Relaxed structures: Fm-3m Mg2Ge(111) on P-3m1 BaMg2P2(0001)

1 cell of Mg2Ge(111) on 1 of BaMg2P2(0001), with [01-1] along [11-20]; the film is strained by −3.0% and −3.0% in the plane and +1.6% along its normal. The learned potential PET-MAD placed the film on the substrate, for up to three pairs of terminations. DFT then relaxed up to 6 Å on each side of the interface, with the rest of the substrate held and the rest of the film rigid, and the same atoms of each slab alone.

The interface (3 Ba, 7 Ge, 20 Mg and 6 P atoms), relaxed in r2SCAN+rVV10:
36
Lattice="4.35 0 0 -2.175 3.7672 0 0 0 60.48" pbc="T T F"
Mg 2.169 1.257 6.925
P -0.004 2.511 7.477
Ba 0.001 0.003 9.658
P 2.175 1.256 11.743
Mg 0 2.511 12.502
Mg 2.175 1.256 14.359
P 0 2.511 15.118
Ba 0 0 17.22
P 2.175 1.256 19.321
Mg 0 2.511 20.08
Mg 2.175 1.256 21.938
P 0 2.511 22.697
Ba 2.174 3.764 24.79
P 2.174 1.25 26.891
Mg -0.002 2.505 27.656
Mg 2.172 1.247 29.505
Ge -0.003 2.502 30.44
Mg 2.173 3.757 31.379
Mg -0.005 2.502 33.211
Ge 2.17 3.758 34.156
Mg 2.169 1.246 35.097
Mg 2.169 3.758 36.933
Ge 2.169 1.247 37.876
Mg -0.006 2.502 38.819
Mg 2.169 1.247 40.655
Ge -0.006 2.502 41.598
Mg 2.169 3.758 42.54
Mg -0.006 2.503 44.377
Ge 2.169 3.758 45.319
Mg 2.169 1.246 46.262
Mg 2.169 3.758 48.098
Ge 2.169 1.247 49.024
Mg -0.005 2.503 49.987
Mg 2.17 1.248 51.792
Ge -0.006 2.503 52.805
Mg 2.169 3.76 53.588

The strained slab of Fm-3m Mg2Ge(111) alone (7 Ge and 14 Mg atoms), relaxed in r2SCAN+rVV10:
21
Lattice="4.35 0 0 -2.175 3.7672 0 0 0 38.4" pbc="T T F"
Mg 2.172 1.234 7.226
Ge -0.003 2.49 7.986
Mg 2.172 3.745 8.99
Mg -0.004 2.49 10.807
Ge 2.171 3.746 11.761
Mg 2.171 1.235 12.7
Mg 2.171 3.747 14.536
Ge 2.171 1.235 15.479
Mg -0.005 2.49 16.421
Mg 2.171 1.235 18.258
Ge -0.004 2.491 19.2
Mg 2.17 3.746 20.143
Mg -0.004 2.491 21.979
Ge 2.171 3.746 22.922
Mg 2.171 1.235 23.864
Mg 2.171 3.747 25.701
Ge 2.171 1.235 26.627
Mg -0.003 2.491 27.59
Mg 2.171 1.236 29.395
Ge -0.004 2.491 30.408
Mg 2.17 3.748 31.19
